Relaxed structures from a DFT study of a free-standing 1.17 nm thick (001) film of MoSi2 (I4/mmm); 9 atomic layers, both faces Si-terminated and cut 1.29 Å above the next Mo layer, with 9.7 O atoms/nm² adsorbed in an ordered layer on the top face

They can include metastable forms, forms that only their symmetry keeps from distorting, and reference structures, such as a clean host or a free molecule. Many lattices were held, and may come from another functional.

A film (3 Mo, 1 O and 6 Si atoms), relaxed in PBEsol:
10
Lattice="3.2033 0 0 0 3.2033 0 0 0 25.4" pbc="T T F"
Si 0.017 0.15 7.508
Mo 1.618 1.752 8.7
Si 0.016 0.151 9.998
Si 1.615 1.757 11.289
Mo 0.011 0.153 12.585
Si 1.611 1.77 13.886
Si 0.008 0.109 15.256
Mo 1.608 1.743 16.433
Si 0.002 2.669 18.103
O 3.193 1.005 18.86

A film (3 Mo, 1 O and 6 Si atoms), relaxed in r2SCAN:
10
Lattice="3.2033 0 0 0 3.2033 0 0 0 25.4" pbc="T T F"
Si 0.015 0.008 7.594
Mo 1.615 1.61 8.788
Si 0.012 0.008 10.083
Si 1.604 1.61 11.378
Mo 0.002 0.008 12.673
Si 1.581 1.61 13.973
Si 0.039 0.008 15.346
Mo 1.609 1.61 16.53
Si 0.784 0.008 18.269
O 2.438 0.008 19.001
